Relaxed structures: P2/c ZnWO4(111) on P2/c GdTaO4(11-1)

1 cell of ZnWO4(111) on 1 of GdTaO4(11-1), with [10-1] along [101]; the film is strained by +2.5% and +1.5% in the plane and −1.8% along its normal. The learned potential PET-MAD placed the film on the substrate, for up to three pairs of terminations. DFT then relaxed up to 6 Å on each side of the interface, with the rest of the substrate held and the rest of the film rigid, and the same atoms of each slab alone.

The interface (12 Gd, 104 O, 12 Ta, 14 W and 14 Zn atoms), relaxed in r2SCAN+rVV10:
156
Lattice="6.959 0 0 3.3406 6.7157 0 0 0 51.84" pbc="T T F"
O 2.691 3.651 6.544
O 5.067 6.422 6.858
O 6.576 4.017 6.978
O 4.558 0.164 7.287
O 6.938 1.599 7.664
Ta 8.35 2.983 7.682
Gd 3.042 6.039 7.681
Gd 4.833 2.495 7.761
Ta 6.455 5.742 7.803
O 2.727 2.035 8.626
O 8.302 4.57 8.734
O 4.663 4.595 8.765
O 6.349 6.176 9.755
O 9.946 6.365 9.931
O 5.127 2.012 9.967
O 7.839 2.491 10.615
Ta 4.647 5.11 10.659
Gd 2.999 1.565 10.798
Gd 8.127 4.823 10.946
Ta 6.493 1.282 11.026
O 3.285 3.913 11.095
O 1.217 0.072 11.746
O 6.024 4.366 11.691
O 4.766 0.2 11.925
O 6.367 1.757 12.943
O 2.957 1.885 13.122
O 8.449 4.307 13.177
Ta 4.662 0.689 13.842
O 4.215 4.76 13.811
Gd 6.332 3.861 13.975
Gd 1.182 0.369 14.071
Ta 2.853 3.542 14.204
O 6.64 6.186 14.235
O 4.557 2.346 14.924
O 9.365 6.64 14.869
O 8.107 2.474 15.103
O 2.748 4.031 16.121
O 6.298 4.158 16.3
O 4.831 6.58 16.355
O 4.215 0.318 16.989
Ta 8.002 2.963 17.02
Gd 4.523 2.643 17.249
Gd 9.673 6.135 17.153
O 6.64 1.744 17.413
Ta 6.193 5.815 17.382
O 2.406 2.198 18.047
O 7.898 4.62 18.102
O 4.488 4.747 18.281
O 6.089 6.305 19.299
O 4.848 2.144 19.525
O 9.659 6.443 19.468
O 7.562 2.582 20.201
Ta 4.374 5.236 20.196
Gd 2.723 1.688 20.332
Gd 7.86 4.919 20.438
Ta 6.191 1.359 20.559
O 3.02 4.015 20.551
O 5.721 4.427 21.215
O 0.927 0.15 21.326
O 4.512 0.347 21.41
O 6.11 1.792 22.524
O 2.673 2.041 22.671
O 8.178 4.442 22.668
Ta 4.452 0.789 23.377
O 3.793 4.837 23.373
O 6.34 6.356 23.44
Gd 5.979 4.061 23.462
Gd 0.862 0.416 23.685
Ta 2.474 3.573 23.775
O 4.326 2.361 24.506
O 7.607 2.87 24.477
O 8.986 6.599 24.536
O 5.296 5.559 25.348
O 2.501 3.342 25.888
O 0.549 1.031 26.119
W 7.667 2.757 26.478
Zn 9.386 6.159 26.505
O 5.904 3.31 26.608
Zn 4.118 2.406 26.654
O 7.695 5.014 26.689
W 5.944 5.578 26.988
O 2.939 0.588 27.333
O 3.999 5.353 27.439
O 5.552 0.775 27.965
O 8.109 2.649 28.232
O 3.788 2.935 28.661
O 5.898 4.853 28.839
Zn 2.389 1.292 29.31
W 3.953 4.598 29.279
O 9.137 5.139 29.378
O 0.719 0.08 29.657
W 5.883 0.625 29.72
Zn 7.516 3.897 29.717
O 3.997 0.417 30.179
O 6.129 2.302 30.292
O 1.918 2.593 30.83
O 4.333 4.417 31.032
O 7.07 4.713 31.518
O 9.2 6.575 31.66
W 7.317 6.37 32.114
O 2.179 0.197 32.2
Zn 5.671 3.052 32.173
O 4.038 1.832 32.5
Zn 3.885 5.696 32.526
W 2.24 2.376 32.585
O 7.315 2.169 33.038
O 2.491 4.032 33.18
O 5.225 4.329 33.667
O 7.644 6.158 33.876
O 3.422 6.454 34.363
O 2.212 1.601 34.505
W 7.288 1.396 34.958
O 5.49 1.939 35.045
Zn 8.983 4.793 35.018
O 7.349 3.574 35.344
Zn 3.855 0.721 35.37
W 5.551 4.117 35.43
O 3.667 3.91 35.883
O 5.802 5.773 36.025
O 8.537 6.07 36.511
O 0.656 1.184 36.721
O 3.393 1.48 37.207
O 5.524 3.342 37.349
W 3.64 3.137 37.803
O 1.843 3.68 37.89
Zn 5.335 6.534 37.862
Zn 7.167 2.462 38.215
O 3.702 5.315 38.189
W 8.863 5.859 38.274
O 6.979 5.651 38.727
O 5.773 0.799 38.869
O 1.548 1.095 39.356
O 3.968 2.925 39.565
O 6.705 3.253 40.027
O 8.838 5.101 40.197
Zn 5.218 1.498 40.684
W 6.971 4.89 40.666
O 5.139 5.439 40.808
O 3.648 0.279 41.124
W 1.751 0.828 41.111
Zn 3.473 4.24 41.118
O 6.918 0.702 41.546
O 2.159 2.487 41.69
O 4.904 2.912 42.108
O 7.377 4.581 42.403
O 2.973 5.007 42.967
O 1.788 0.184 43.171
Zn 1.737 2.991 43.543
Zn 6.808 6.061 43.601
O 5.049 0.516 43.835
W 3.294 6.607 43.765
W 5.148 2.723 43.854
O 6.988 2.008 44.032
O 5.699 4.297 44.414
O 3.458 2.608 44.469
O 3.551 6.155 45.376

The strained slab of P2/c ZnWO4(111) alone (56 O, 14 W and 14 Zn atoms), relaxed in r2SCAN+rVV10:
84
Lattice="6.959 0 0 3.3406 6.7157 0 0 0 33.6" pbc="T T F"
O 5.702 6.238 6.607
O 2.247 3.044 7.344
O 7.061 1.247 7.559
O 5.823 3.624 7.832
W 7.57 2.848 8.08
Zn 3.929 3.214 8.239
O 7.752 5.137 8.183
W 5.934 5.752 8.217
Zn 9.364 6.294 8.318
O 4.042 5.301 8.708
O 2.742 0.591 9.074
O 5.483 0.919 9.638
O 7.875 2.698 9.818
O 3.714 3.091 10.228
O 5.894 4.861 10.399
Zn 2.445 1.349 10.88
W 4.121 4.724 10.91
O 9.189 5.238 10.902
O 0.751 0.07 11.171
W 5.873 0.642 11.344
Zn 7.592 4.054 11.288
O 4.007 0.423 11.814
O 6.147 2.291 11.97
O 1.942 2.584 12.434
O 4.345 4.409 12.646
O 7.081 4.706 13.133
O 9.212 6.568 13.275
W 7.329 6.363 13.728
O 2.19 0.19 13.815
Zn 5.683 3.045 13.788
O 4.049 1.825 14.114
Zn 3.896 5.688 14.14
W 2.251 2.369 14.2
O 7.326 2.162 14.653
O 2.502 4.025 14.795
O 5.236 4.321 15.282
O 7.656 6.151 15.491
O 3.434 6.447 15.977
O 2.224 1.593 16.119
W 7.299 1.388 16.573
Zn 8.995 4.786 16.632
O 5.502 1.931 16.66
Zn 3.867 0.714 16.985
O 7.361 3.566 16.959
W 5.563 4.11 17.044
O 3.679 3.903 17.497
O 5.814 5.766 17.639
O 8.548 6.062 18.126
O 0.668 1.176 18.335
O 3.405 1.472 18.822
O 5.535 3.334 18.964
W 3.652 3.129 19.417
O 1.854 3.672 19.504
Zn 5.347 6.527 19.477
Zn 7.178 2.455 19.829
O 3.713 5.307 19.803
W 8.874 5.851 19.889
O 6.99 5.644 20.342
O 5.784 0.791 20.484
O 1.56 1.088 20.971
O 3.979 2.917 21.18
O 6.717 3.245 21.641
O 8.85 5.093 21.812
Zn 5.229 1.49 22.299
W 6.982 4.882 22.281
O 5.151 5.431 22.423
O 3.66 0.272 22.739
W 1.762 0.82 22.725
Zn 3.484 4.233 22.733
O 6.929 0.694 23.161
O 2.171 2.479 23.304
O 4.916 2.905 23.722
O 7.389 4.573 24.018
O 2.985 4.999 24.582
O 1.8 0.176 24.785
Zn 1.748 2.984 25.158
Zn 6.819 6.054 25.215
O 5.061 0.509 25.45
W 3.306 6.599 25.38
W 5.16 2.715 25.469
O 7 2.001 25.647
O 5.711 4.29 26.029
O 3.469 2.601 26.084
O 3.562 6.148 26.991
